Relaxed structures from a DFT study of these cases:
- bis(ethylcyclopentadienyl)ruthenium adsorbed on a full inhibitor layer of benzotriazole (bound by benzotriazole → C6H4N3* + ½ H2; 4.7 per nm²) on bare Cu(111)
- the reaction Ru(EtCp)2 → Ru(EtCp)* + EtCp* (Ru(EtCp)2 = bis(ethylcyclopentadienyl)ruthenium) at a full inhibitor layer of benzotriazole (bound by benzotriazole → C6H4N3* + ½ H2; 4.7 per nm²) on bare Cu(111)
- the reaction [C6H4N3]* + Ru(EtCp)2 → EtCp* + [C6H4N3]Ru(EtCp)* (Ru(EtCp)2 = bis(ethylcyclopentadienyl)ruthenium) at a full inhibitor layer of benzotriazole (bound by benzotriazole → C6H4N3* + ½ H2; 4.7 per nm²) on bare Cu(111)
- bis(ethylcyclopentadienyl)ruthenium adsorbed on a full inhibitor layer of benzotriazole (bound by benzotriazole → C6H4N3* + ½ H2; 4.7 per nm²), less one molecule per cell, on bare Cu(111)
- the reaction Ru(EtCp)2 → C14H17Ru* + H* (by C-H scission; Ru(EtCp)2 = bis(ethylcyclopentadienyl)ruthenium) at a full inhibitor layer of benzotriazole (bound by benzotriazole → C6H4N3* + ½ H2; 4.7 per nm²), less one molecule per cell, on bare Cu(111)

They can include metastable forms and reference structures, such as a clean host or a free molecule. Learned potentials proposed many of the starting structures, and made any amorphous part.

A slab (C56Cu108H46N21Ru), relaxed in r2SCAN+rVV10 with the first 54 atoms held:
232
Lattice="13.0813 0 0 -6.5407 11.3288 0 0 0 32.5" pbc="T T F"
Cu 2.907 0 6
Cu 7.267 0 6
Cu 11.628 0 6
Cu 0.727 1.259 6
Cu 5.087 1.259 6
Cu 9.448 1.259 6
Cu -1.454 2.518 6
Cu 2.907 2.518 6
Cu 7.267 2.518 6
Cu 0.727 3.776 6
Cu 5.087 3.776 6
Cu 9.448 3.776 6
Cu -1.454 5.035 6
Cu 2.907 5.035 6
Cu 7.267 5.035 6
Cu -3.634 6.294 6
Cu 0.727 6.294 6
Cu 5.087 6.294 6
Cu -1.454 7.553 6
Cu 2.907 7.553 6
Cu 7.267 7.553 6
Cu -3.634 8.811 6
Cu 0.727 8.811 6
Cu 5.087 8.811 6
Cu -5.814 10.07 6
Cu -1.453 10.07 6
Cu 2.907 10.07 6
Cu 1.454 0 8.056
Cu 5.814 0 8.056
Cu 10.174 0 8.056
Cu -0.727 1.259 8.056
Cu 3.634 1.259 8.056
Cu 7.994 1.259 8.056
Cu 1.454 2.518 8.056
Cu 5.814 2.518 8.056
Cu 10.174 2.518 8.056
Cu -0.727 3.776 8.056
Cu 3.634 3.776 8.056
Cu 7.994 3.776 8.056
Cu -2.907 5.035 8.056
Cu 1.454 5.035 8.056
Cu 5.814 5.035 8.056
Cu -0.727 6.294 8.056
Cu 3.634 6.294 8.056
Cu 7.994 6.294 8.056
Cu -2.907 7.553 8.056
Cu 1.454 7.553 8.056
Cu 5.814 7.553 8.056
Cu -5.087 8.811 8.056
Cu -0.727 8.811 8.056
Cu 3.634 8.811 8.056
Cu -2.907 10.07 8.056
Cu 1.454 10.07 8.056
Cu 5.814 10.07 8.056
Cu 4.333 0 10.136
Cu 6.523 1.227 10.111
Cu 10.917 1.248 10.108
Cu 2.174 1.261 10.106
Cu -0.01 2.486 10.116
Cu 4.367 2.502 10.134
Cu 8.705 2.513 10.087
Cu 2.174 3.771 10.069
Cu 6.532 3.765 10.067
Cu 4.365 5.006 10.099
Cu 8.732 5.022 10.096
Cu -2.2 6.26 10.088
Cu 2.153 6.296 10.108
Cu 6.545 6.308 10.101
Cu 0.002 7.525 10.111
Cu 4.324 7.537 10.08
Cu -2.209 8.791 10.085
Cu 6.539 8.777 10.09
Cu -4.357 10.057 10.109
Cu 0.004 10.051 10.091
Cu 4.328 10.066 10.12
Cu 2.174 11.304 10.071
Cu 6.531 11.309 10.098
Cu 10.907 3.747 10.166
Cu -0.033 5.038 10.151
Cu 8.714 7.54 10.166
Cu 2.165 8.793 10.15
Cu 9.45 1.257 12.034
Cu 7.3 0.031 12.123
Cu 0.709 1.185 12.139
Cu 7.233 2.515 12.091
Cu 2.928 2.631 12.103
Cu 9.355 3.678 12.138
Cu 0.721 3.764 12.077
Cu 2.929 5.055 12.064
Cu 7.267 5.055 12.054
Cu 5.093 6.293 12.085
Cu -1.478 7.528 12.055
Cu 0.628 8.702 12.142
Cu 5.078 8.775 12.08
Cu -1.463 10.033 12.072
Cu 7.237 9.999 12.062
Cu 5.057 11.216 12.148
Cu 5.068 1.131 12.189
Cu -1.42 2.54 12.232
Cu 5.12 3.85 12.171
Cu -1.473 5.057 12.249
Cu 0.699 6.208 12.245
Cu -3.622 6.294 12.161
Cu 2.975 7.564 12.181
Cu -3.572 8.838 12.2
Cu 2.878 10.077 12.2
Cu -3.684 11.316 12.191
Cu 7.21 7.505 12.274
N 1.532 10.552 13.841
N 1.963 0.902 13.876
N 2.43 2.189 13.92
N 5.668 3.106 13.904
N -2.678 5.366 13.944
N 11.683 0.451 13.993
N 5.449 1.763 14.014
N 9.546 4.293 13.963
N 2.601 7.069 14.033
N 0.774 9.409 13.962
N 11.936 1.79 14.052
N 1.453 6.344 14.084
N 7.803 7.933 14.118
N -4.12 8.645 14.058
H 9.258 1.597 14.957
H 6.185 5.713 15.005
N 1.735 0.404 15.071
N 9.092 4.007 15.14
C 1.667 11.033 15.112
N 5.521 1.334 15.241
C 2.508 2.518 15.223
C 5.888 3.557 15.163
N 0.444 9.142 15.181
N 5.101 11.201 15.156
H 3.236 4.558 15.298
C -2.582 5.766 15.251
N 1.046 6.114 15.301
C 2.938 7.34 15.316
H -1.153 7.408 15.329
N 7.346 7.802 15.333
H 4.753 8.547 15.258
C -3.821 8.993 15.329
H -2.022 10.222 15.253
C -1 2.075 15.371
H -0.431 4.177 15.536
C 8.801 0.86 15.606
C 6.114 4.844 15.65
C 2.086 1.377 15.948
C 2.914 3.693 15.862
C -1.802 6.738 15.876
C 3.994 8.072 15.868
C -2.782 9.758 15.87
C 5.795 2.432 16.007
C 9.664 4.903 15.994
C 0.995 10.125 15.954
C 11.872 0.859 16.062
C -0.681 3.256 16.051
C 1.941 6.736 16.117
C -4.847 8.452 16.134
C 8.744 1.047 16.969
C 6.262 4.96 17.013
C 2.917 3.673 17.237
C 4.009 8.178 17.242
C -2.795 9.931 17.234
C 2.105 1.376 17.349
C -1.874 6.79 17.252
C 0.959 10.313 17.338
H 9.187 1.94 17.392
C 5.935 2.571 17.391
C -0.658 3.182 17.427
C 9.574 4.991 17.386
H 6.466 5.941 17.424
C 11.878 0.81 17.457
C 1.97 6.862 17.511
C -4.847 8.639 17.521
H 4.81 8.734 17.72
H -2.018 10.535 17.691
C 8.126 0.112 17.827
H 3.245 4.553 17.775
H -1.276 7.528 17.774
H 1.783 0.507 17.905
C 6.173 3.842 17.874
H 8.928 4.326 17.944
H 5.843 1.716 18.047
C 2.531 2.527 17.969
H -0.408 4.073 17.991
C -2.716 5.938 17.997
H 0.464 9.599 17.983
H 5.119 11.215 17.973
C -0.941 1.985 18.125
H 1.203 6.405 18.126
C 3.011 7.588 18.052
H 7.449 8.231 18.146
C -3.806 9.372 18.052
H 8.126 0.306 18.894
H 6.28 3.998 18.942
H 2.561 2.569 19.052
H -2.73 6.032 19.077
H 3.075 7.719 19.128
H -3.768 9.535 19.125
H -0.92 1.989 19.209
H 5.291 6.529 19.157
H 6.746 10.28 19.192
H 7.908 6.666 19.806
H 4.135 10.078 19.879
C 5.7 6.543 20.155
C 6.351 10.23 20.194
C 7.084 6.62 20.504
C 4.974 10.125 20.559
H -3.199 6.949 21.162
Ru 6.04 8.37 21.299
H 3.868 6.417 21.436
C 4.943 6.485 21.363
C 7.118 10.268 21.396
H -4.89 10.367 21.459
C 7.191 6.613 21.934
H -3.733 8.402 22.001
C 4.9 10.097 21.986
C -3.47 7.352 22.139
C 5.861 6.527 22.455
C 6.229 10.185 22.514
H 3.993 10.019 22.566
C 8.444 6.588 22.751
H -2.588 7.294 22.778
H 8.739 5.542 22.904
H 5.604 6.486 23.503
H 8.218 6.987 23.744
C 6.637 10.284 23.951
H -5.445 9.851 24.057
H 0.197 0.016 24.211
H 5.55 8.563 24.678
C 5.676 9.618 24.926
H 4.691 10.088 24.896
H 6.046 9.693 25.949

A slab (C56Cu108H46N21Ru), relaxed in r2SCAN+rVV10 with the first 54 atoms held:
232
Lattice="13.0813 0 0 -6.5407 11.3288 0 0 0 32.5" pbc="T T F"
Cu 2.907 0 6
Cu 7.267 0 6
Cu 11.628 0 6
Cu 0.727 1.259 6
Cu 5.087 1.259 6
Cu 9.448 1.259 6
Cu -1.454 2.518 6
Cu 2.907 2.518 6
Cu 7.267 2.518 6
Cu 0.727 3.776 6
Cu 5.087 3.776 6
Cu 9.448 3.776 6
Cu -1.454 5.035 6
Cu 2.907 5.035 6
Cu 7.267 5.035 6
Cu -3.634 6.294 6
Cu 0.727 6.294 6
Cu 5.087 6.294 6
Cu -1.454 7.553 6
Cu 2.907 7.553 6
Cu 7.267 7.553 6
Cu -3.634 8.811 6
Cu 0.727 8.811 6
Cu 5.087 8.811 6
Cu -5.814 10.07 6
Cu -1.453 10.07 6
Cu 2.907 10.07 6
Cu 1.454 0 8.056
Cu 5.814 0 8.056
Cu 10.174 0 8.056
Cu -0.727 1.259 8.056
Cu 3.634 1.259 8.056
Cu 7.994 1.259 8.056
Cu 1.454 2.518 8.056
Cu 5.814 2.518 8.056
Cu 10.174 2.518 8.056
Cu -0.727 3.776 8.056
Cu 3.634 3.776 8.056
Cu 7.994 3.776 8.056
Cu -2.907 5.035 8.056
Cu 1.454 5.035 8.056
Cu 5.814 5.035 8.056
Cu -0.727 6.294 8.056
Cu 3.634 6.294 8.056
Cu 7.994 6.294 8.056
Cu -2.907 7.553 8.056
Cu 1.454 7.553 8.056
Cu 5.814 7.553 8.056
Cu -5.087 8.811 8.056
Cu -0.727 8.811 8.056
Cu 3.634 8.811 8.056
Cu -2.907 10.07 8.056
Cu 1.454 10.07 8.056
Cu 5.814 10.07 8.056
Cu 6.524 1.225 10.109
Cu 10.916 1.244 10.106
Cu 2.173 1.257 10.102
Cu -0.013 2.481 10.116
Cu 4.369 2.5 10.126
Cu 8.703 2.509 10.085
Cu 2.17 3.77 10.063
Cu 6.533 3.761 10.065
Cu -0.036 5.032 10.141
Cu 4.364 5.003 10.095
Cu 8.732 5.019 10.095
Cu -2.202 6.255 10.086
Cu 2.15 6.294 10.102
Cu 6.544 6.305 10.098
Cu -0.002 7.523 10.103
Cu 4.32 7.534 10.08
Cu -2.212 8.788 10.085
Cu 2.163 8.79 10.147
Cu 6.537 8.774 10.086
Cu 0.001 10.05 10.088
Cu -4.357 10.053 10.109
Cu 4.326 10.062 10.115
Cu -2.209 11.327 10.132
Cu 2.172 11.299 10.069
Cu 6.532 11.305 10.093
Cu 10.906 3.74 10.164
Cu 8.713 7.537 10.166
Cu 9.45 1.25 12.032
Cu 7.3 0.028 12.121
Cu 0.713 1.182 12.135
Cu 7.235 2.514 12.092
Cu 2.93 2.631 12.083
Cu 9.358 3.673 12.133
Cu 0.716 3.758 12.073
Cu 2.927 5.053 12.058
Cu 7.268 5.055 12.051
Cu 5.089 6.29 12.08
Cu -1.484 7.524 12.052
Cu 0.621 8.702 12.133
Cu 5.073 8.771 12.075
Cu -1.466 10.032 12.069
Cu 7.238 9.996 12.059
Cu 5.061 11.212 12.136
Cu 5.068 1.129 12.184
Cu -1.423 2.53 12.245
Cu 5.121 3.849 12.167
Cu -1.48 5.049 12.242
Cu 0.686 6.203 12.218
Cu -3.623 6.291 12.166
Cu 2.968 7.558 12.185
Cu -3.572 8.834 12.208
Cu 2.879 10.074 12.2
Cu -3.684 11.315 12.192
Cu 7.205 7.505 12.264
N 1.569 10.528 13.839
N 1.991 0.913 13.887
N 2.442 2.207 13.897
N 5.692 3.105 13.893
N 0.765 9.415 13.946
N 11.737 0.417 13.982
N 5.471 1.76 14.002
N 9.552 4.273 13.958
N -2.701 5.371 13.952
N 2.56 7.049 14.028
N 11.937 1.765 14.067
N 1.403 6.338 14.058
N 7.764 7.967 14.105
N -4.137 8.643 14.063
H 9.387 1.51 14.989
H 6.209 5.71 15.004
N 1.802 0.436 15.095
N 9.115 3.953 15.132
C 1.709 10.996 15.115
N 5.222 11.135 15.129
N 5.559 1.327 15.225
C 2.549 2.561 15.192
C 5.927 3.551 15.152
H 3.259 4.608 15.208
N 0.406 9.158 15.16
C -2.611 5.751 15.266
N 0.969 6.112 15.266
C 2.876 7.313 15.318
N 7.271 7.874 15.31
H 4.726 8.468 15.296
C -3.86 9.003 15.336
H -2.016 10.162 15.285
C -0.967 2.021 15.389
H -1.231 7.433 15.369
C 8.892 0.79 15.627
H -0.504 4.144 15.595
C 6.153 4.837 15.645
C 2.959 3.752 15.798
C 2.162 1.429 15.947
C -1.862 6.739 15.907
C 3.942 8.015 15.89
C -2.808 9.739 15.891
C 0.989 10.113 15.944
C 5.844 2.422 15.991
C 9.666 4.852 15.997
C 11.984 0.778 16.053
C -0.691 3.199 16.093
C 1.855 6.724 16.099
C 8.156 8.513 16.123
C 8.836 0.963 16.993
C 6.306 4.948 17.008
C 2.999 3.76 17.171
C 2.216 1.457 17.348
C -1.941 6.772 17.284
C 3.941 8.104 17.265
C -2.846 9.932 17.252
C 0.946 10.292 17.329
C 12.051 0.69 17.445
H 9.325 1.825 17.43
C 5.997 2.554 17.376
C 9.576 4.913 17.391
H 6.497 5.928 17.428
C -0.629 3.091 17.466
C 1.863 6.842 17.494
C -4.96 8.736 17.505
H 3.331 4.653 17.683
H -2.059 10.512 17.72
C 8.165 0.052 17.836
H -1.372 7.525 17.817
H 4.756 8.621 17.758
H 1.92 0.595 17.927
C 2.644 2.624 17.934
C 6.231 3.823 17.863
H 8.957 4.214 17.936
H 5.387 11.065 17.939
H 5.914 1.695 18.026
H -0.415 3.979 18.048
C -2.751 5.88 18.017
H 0.412 9.595 17.962
C -0.817 1.861 18.138
H 1.077 6.397 18.092
C 2.914 7.537 18.056
H 7.293 8.388 18.111
C -3.903 9.432 18.051
H 8.168 0.233 18.905
H 6.345 3.974 18.93
H 2.705 2.687 19.015
H -2.768 5.954 19.098
H 2.968 7.657 19.134
H -3.888 9.619 19.12
H -0.761 1.837 19.22
H 5.051 6.322 19.217
H 4.153 9.912 19.477
H 7.674 6.829 19.598
H 6.792 10.477 19.73
C 5.552 6.395 20.17
C 6.939 6.67 20.374
C 4.717 9.951 20.397
C 6.107 10.254 20.534
H -3.412 7.492 20.706
Ru 5.738 8.245 21.322
C 4.947 6.216 21.45
H 3.909 5.986 21.634
C -3.61 7.8 21.735
H -4.058 8.795 21.696
C 4.188 9.733 21.703
C 7.201 6.67 21.781
H 3.162 9.49 21.94
C 6.424 10.231 21.927
H -2.652 7.867 22.253
C 5.962 6.386 22.44
C 8.535 6.826 22.44
H -5.689 10.439 22.356
H 9.014 5.839 22.492
C 5.238 9.905 22.66
H 5.827 6.3 23.509
H 8.383 7.142 23.476
C 5.079 9.848 24.147
H 4.269 9.151 24.383
H 6.701 8.479 24.55
H 4.745 10.832 24.5
H 7.143 10.175 24.745
C 6.343 9.449 24.898
H 6.156 9.386 25.971

A slab (C42Cu108H28N21), relaxed in r2SCAN+rVV10 with the first 54 atoms held:
199
Lattice="13.0813 0 0 -6.5407 11.3288 0 0 0 27.5" pbc="T T F"
Cu 2.907 0 6
Cu 7.267 0 6
Cu 11.628 0 6
Cu 0.727 1.259 6
Cu 5.087 1.259 6
Cu 9.448 1.259 6
Cu -1.454 2.518 6
Cu 2.907 2.518 6
Cu 7.267 2.518 6
Cu 0.727 3.776 6
Cu 5.087 3.776 6
Cu 9.448 3.776 6
Cu -1.454 5.035 6
Cu 2.907 5.035 6
Cu 7.267 5.035 6
Cu -3.634 6.294 6
Cu 0.727 6.294 6
Cu 5.087 6.294 6
Cu -1.454 7.553 6
Cu 2.907 7.553 6
Cu 7.267 7.553 6
Cu -3.634 8.811 6
Cu 0.727 8.811 6
Cu 5.087 8.811 6
Cu -5.814 10.07 6
Cu -1.453 10.07 6
Cu 2.907 10.07 6
Cu 1.454 0 8.055
Cu 5.814 0 8.055
Cu 10.174 0 8.055
Cu -0.727 1.259 8.055
Cu 3.634 1.259 8.055
Cu 7.994 1.259 8.055
Cu 1.454 2.518 8.055
Cu 5.814 2.518 8.055
Cu 10.174 2.518 8.055
Cu -0.727 3.776 8.055
Cu 3.634 3.776 8.055
Cu 7.994 3.776 8.055
Cu -2.907 5.035 8.055
Cu 1.454 5.035 8.055
Cu 5.814 5.035 8.055
Cu -0.727 6.294 8.055
Cu 3.634 6.294 8.055
Cu 7.994 6.294 8.055
Cu -2.907 7.553 8.055
Cu 1.454 7.553 8.055
Cu 5.814 7.553 8.055
Cu -5.087 8.811 8.055
Cu -0.727 8.811 8.055
Cu 3.634 8.811 8.055
Cu -2.907 10.07 8.055
Cu 1.454 10.07 8.055
Cu 5.814 10.07 8.055
Cu 4.367 0.003 10.119
Cu 13.071 0.001 10.129
Cu 6.525 1.219 10.139
Cu 2.167 1.274 10.096
Cu 10.925 1.251 10.109
Cu 0.014 2.512 10.149
Cu 4.357 2.499 10.148
Cu 8.713 2.512 10.09
Cu 10.901 3.738 10.121
Cu 2.153 3.77 10.087
Cu 6.534 3.759 10.062
Cu 0.004 5.003 10.148
Cu 4.359 5.001 10.083
Cu 8.736 5.024 10.104
Cu -2.211 6.276 10.079
Cu 2.141 6.281 10.11
Cu 6.545 6.306 10.095
Cu -0.005 7.509 10.119
Cu 4.321 7.539 10.073
Cu -2.205 8.797 10.104
Cu 2.148 8.775 10.121
Cu 6.542 8.788 10.082
Cu 0.013 10.049 10.106
Cu -4.367 10.06 10.079
Cu 4.354 10.077 10.094
Cu 2.166 11.315 10.08
Cu 8.713 7.541 10.183
Cu 2.929 5.049 12.035
Cu 7.264 5.053 12.041
Cu 2.917 0.015 12.072
Cu 9.446 1.23 12.055
Cu 7.255 2.506 12.078
Cu 2.907 2.631 12.108
Cu 5.12 3.855 12.144
Cu -1.5 5.039 12.067
Cu 5.076 6.293 12.068
Cu -1.487 7.511 12.087
Cu 5.059 8.781 12.063
Cu -1.452 10.047 12.09
Cu 2.884 10.024 12.078
Cu 7.244 10.016 12.072
Cu 7.335 0.016 12.208
Cu 0.721 1.134 12.16
Cu -1.413 2.577 12.151
Cu 9.388 3.686 12.165
Cu 0.66 6.172 12.246
Cu -3.627 6.32 12.215
Cu 2.945 7.547 12.169
Cu 7.174 7.506 12.238
Cu 0.642 8.718 12.153
Cu -3.581 8.871 12.199
Cu 5.028 11.219 12.204
Cu 5.076 1.166 12.251
N 2.199 2.542 13.915
N 5.612 3.226 13.92
N 11.402 0.61 14.032
N 1.527 1.361 13.954
N 11.702 1.935 13.98
N 9.153 4.274 14.049
N 2.532 7.103 14.036
N -4.448 9.05 13.965
N 0.306 9.421 14.026
N 5.358 1.9 14.095
N 9.551 5.573 14.057
N 1.407 6.386 14.116
N 7.545 8.234 14.061
N 0.985 10.578 14.077
H 6.211 5.873 14.88
C 5.893 3.731 15.145
H 4.629 8.75 15.109
H -2.404 10.732 15.103
N 11.322 0.146 15.25
N 1.335 0.913 15.164
C 2.43 2.879 15.205
N 9.091 3.745 15.241
H -0.491 4.37 15.155
H 3.396 4.816 15.182
N -0.049 8.997 15.229
C -4.212 9.515 15.215
N 5.453 1.53 15.341
C -1.22 2.333 15.256
C -3.273 5.869 15.342
C 2.881 7.471 15.296
N 7.072 8.16 15.274
N 0.991 6.265 15.379
H -2.695 7.965 15.403
C 1.127 10.895 15.388
H 8.809 1.415 15.458
C 6.162 5.035 15.568
Cu -0.743 7.125 15.588
C -3.161 10.279 15.733
C -0.773 3.541 15.791
C 3.004 4.009 15.788
C 3.913 8.282 15.77
C -2.725 7.021 15.936
C 8.326 0.624 16.017
C 1.901 1.833 15.992
C 5.795 2.65 16.044
C 7.878 8.945 16.042
C 11.594 1.203 16.062
C 9.486 4.723 16.099
C 0.451 9.898 16.121
C 1.916 6.912 16.154
C 6.357 5.212 16.919
C 3.957 8.477 17.133
C -3.138 10.443 17.1
C -0.659 3.602 17.159
C 3.06 4.041 17.163
H 6.575 6.208 17.287
C -2.526 6.969 17.323
C 8.288 0.635 17.392
C 1.988 1.867 17.388
C 5.999 2.847 17.413
C -5.184 9.15 17.427
C 11.678 1.294 17.457
C 9.633 4.72 17.489
C 1.981 7.103 17.536
H 4.73 9.118 17.54
C 0.388 9.944 17.517
H -2.345 11.038 17.537
H -0.287 4.51 17.618
H 3.51 4.895 17.65
C 6.286 4.131 17.828
H -2.178 7.861 17.831
H 8.789 1.436 17.922
C -4.139 9.892 17.935
H 1.577 1.068 17.985
C -0.999 2.503 17.983
C 2.577 2.977 17.953
C 3.018 7.884 18.004
H 11.457 0.439 18.084
H 5.911 2.025 18.111
H 9.35 3.852 18.07
C -2.897 5.839 18.08
H 7.143 8.71 18.068
H -0.137 9.185 18.083
C 1.052 10.983 18.133
H 1.249 6.658 18.2
H 6.444 4.327 18.883
H 2.66 3.049 19.032
H -4.075 10.062 19.004
H -0.895 2.609 19.058
H 3.104 8.068 19.069
H -2.746 5.858 19.153
H 1.045 11.05 19.215

A slab (C56Cu108H46N21Ru), relaxed in r2SCAN+rVV10 with the first 54 atoms held:
232
Lattice="13.0813 0 0 -6.5407 11.3288 0 0 0 32.5" pbc="T T F"
Cu 2.907 0 6
Cu 7.267 0 6
Cu 11.628 0 6
Cu 0.727 1.259 6
Cu 5.087 1.259 6
Cu 9.448 1.259 6
Cu -1.454 2.518 6
Cu 2.907 2.518 6
Cu 7.267 2.518 6
Cu 0.727 3.776 6
Cu 5.087 3.776 6
Cu 9.448 3.776 6
Cu -1.454 5.035 6
Cu 2.907 5.035 6
Cu 7.267 5.035 6
Cu -3.634 6.294 6
Cu 0.727 6.294 6
Cu 5.087 6.294 6
Cu -1.454 7.553 6
Cu 2.907 7.553 6
Cu 7.267 7.553 6
Cu -3.634 8.811 6
Cu 0.727 8.811 6
Cu 5.087 8.811 6
Cu -5.814 10.07 6
Cu -1.453 10.07 6
Cu 2.907 10.07 6
Cu 1.454 0 8.056
Cu 5.814 0 8.056
Cu 10.174 0 8.056
Cu -0.727 1.259 8.056
Cu 3.634 1.259 8.056
Cu 7.994 1.259 8.056
Cu 1.454 2.518 8.056
Cu 5.814 2.518 8.056
Cu 10.174 2.518 8.056
Cu -0.727 3.776 8.056
Cu 3.634 3.776 8.056
Cu 7.994 3.776 8.056
Cu -2.907 5.035 8.056
Cu 1.454 5.035 8.056
Cu 5.814 5.035 8.056
Cu -0.727 6.294 8.056
Cu 3.634 6.294 8.056
Cu 7.994 6.294 8.056
Cu -2.907 7.553 8.056
Cu 1.454 7.553 8.056
Cu 5.814 7.553 8.056
Cu -5.087 8.811 8.056
Cu -0.727 8.811 8.056
Cu 3.634 8.811 8.056
Cu -2.907 10.07 8.056
Cu 1.454 10.07 8.056
Cu 5.814 10.07 8.056
Cu 4.364 0.005 10.121
Cu 13.067 -0.001 10.127
Cu 6.522 1.215 10.141
Cu 2.168 1.274 10.098
Cu 10.922 1.251 10.107
Cu 0.016 2.51 10.136
Cu 8.715 2.511 10.088
Cu 10.899 3.746 10.116
Cu 2.155 3.767 10.091
Cu 6.532 3.757 10.066
Cu 4.362 5.001 10.084
Cu 8.735 5.024 10.103
Cu -2.208 6.278 10.077
Cu 2.142 6.278 10.104
Cu 6.549 6.305 10.097
Cu -0.003 7.509 10.123
Cu 4.327 7.539 10.064
Cu -2.206 8.799 10.104
Cu 2.147 8.778 10.114
Cu 6.545 8.787 10.082
Cu 0.012 10.048 10.11
Cu -4.367 10.062 10.082
Cu 4.353 10.079 10.094
Cu 2.163 11.316 10.083
Cu 4.355 2.5 10.155
Cu 0.006 5.002 10.158
Cu 8.714 7.544 10.181
Cu 2.929 5.048 12.033
Cu 7.264 5.047 12.047
Cu 2.912 0.018 12.079
Cu 9.444 1.226 12.059
Cu 7.255 2.497 12.074
Cu -1.406 2.59 12.121
Cu 2.899 2.632 12.121
Cu -1.498 5.049 12.073
Cu 5.081 6.293 12.064
Cu -1.486 7.518 12.087
Cu 2.948 7.55 12.131
Cu 5.064 8.784 12.057
Cu 2.882 10.024 12.075
Cu 7.239 10.016 12.075
Cu -1.457 10.051 12.089
Cu 7.331 0.01 12.227
Cu 0.714 1.134 12.153
Cu 9.386 3.681 12.162
Cu 5.121 3.854 12.155
Cu -3.625 6.319 12.201
Cu 7.179 7.505 12.242
Cu 0.642 8.722 12.162
Cu -3.585 8.875 12.204
Cu 5.022 11.221 12.214
Cu 5.075 1.17 12.255
Cu 0.667 6.176 12.261
N 11.715 1.972 13.943
N 2.194 2.504 13.932
N 5.562 3.231 13.947
N 11.37 0.661 14.031
N 1.523 1.323 13.952
N 9.126 4.281 14.049
N 9.559 5.568 14.032
N 2.584 7.121 13.992
N -4.444 9.04 13.979
N 0.316 9.402 14.047
N 5.323 1.902 14.103
N 1.465 6.406 14.134
N 7.571 8.196 14.073
N 0.971 10.573 14.106
H 6.145 5.869 14.943
H 4.685 8.844 14.91
H -0.42 4.414 15.039
H -2.427 10.75 15.13
N 1.299 0.871 15.156
C -1.22 2.408 15.206
C 2.389 2.839 15.229
C 5.827 3.723 15.18
H 3.338 4.785 15.241
C 2.978 7.538 15.221
N -0.045 8.968 15.244
C -4.205 9.489 15.235
N 11.25 0.243 15.263
N 5.409 1.516 15.346
N 9.05 3.778 15.252
C -3.253 5.882 15.31
H -2.622 7.959 15.311
N 7.116 8.085 15.289
N 1.101 6.327 15.417
C 1.095 10.889 15.42
H 8.742 1.43 15.518
C 6.091 5.023 15.62
C 4.008 8.389 15.621
C -0.745 3.622 15.703
Cu -0.678 7.047 15.665
C 2.934 3.974 15.832
C -3.171 10.271 15.758
C -2.675 7.035 15.872
C 11.541 1.319 16.045
C 1.841 1.789 16
C 8.269 0.624 16.065
C 5.73 2.631 16.066
C 9.473 4.763 16.09
C 2.052 7.003 16.134
C 7.908 8.879 16.063
C 0.431 9.876 16.141
C 6.283 5.183 16.974
C 4.097 8.651 16.97
C -0.659 3.73 17.069
C -3.147 10.424 17.126
C 2.939 4.006 17.208
C -2.462 7.003 17.259
H 4.866 9.332 17.315
C 8.22 0.623 17.44
C 11.595 1.461 17.437
C 1.887 1.821 17.398
C 5.927 2.813 17.439
H 6.502 6.175 17.355
C -5.151 9.067 17.45
H -0.271 4.645 17.498
C 9.62 4.788 17.482
C 2.168 7.254 17.502
C 0.355 9.908 17.537
H -2.367 11.035 17.566
H 3.349 4.87 17.711
H -2.107 7.902 17.751
C -1.054 2.676 17.926
C 6.214 4.091 17.87
C 3.203 8.076 17.897
H 1.464 1.015 17.981
H 8.699 1.431 17.98
C 2.442 2.937 17.984
C -2.867 5.899 18.043
C -4.127 9.836 17.961
H 11.331 0.64 18.093
H 5.844 1.98 18.126
H 9.309 3.945 18.085
H 7.194 8.595 18.09
H -0.163 9.135 18.091
H 1.47 6.834 18.214
C 0.996 10.951 18.169
H 6.375 4.275 18.927
H 3.314 8.313 18.95
H -0.982 2.829 18.998
H -4.063 9.996 19.032
H 2.476 3.026 19.065
H -2.708 5.935 19.115
H 4.262 5.909 19.345
H 0.983 11.007 19.253
H 0.548 5.398 19.388
H -1.483 7.772 20.014
H 1.017 8.132 19.999
C 4.257 5.712 20.406
H 4.374 3.481 20.508
C 0.597 5.382 20.466
H -1.059 9.431 20.452
C -0.985 8.387 20.766
H 0.686 3.188 20.897
C 0.476 7.96 20.933
C 4.321 4.427 21.026
C 0.67 4.202 21.266
C 0.605 6.524 21.334
H 4.154 7.765 21.302
C 4.204 6.695 21.441
Ru 2.457 5.409 21.614
H -1.536 8.272 21.702
H 0.96 8.586 21.689
C 4.308 4.621 22.441
C 0.712 4.602 22.636
C 0.667 6.029 22.677
C 4.229 6.026 22.708
H 4.345 3.844 23.19
H 0.765 3.942 23.488
H 0.686 6.641 23.567
H 6.225 7.607 23.794
H 3.718 7.616 24.019
C 4.279 6.678 24.052
C 5.717 6.948 24.5
H 6.287 6.019 24.553
H 3.777 6.038 24.783
H 5.742 7.42 25.484
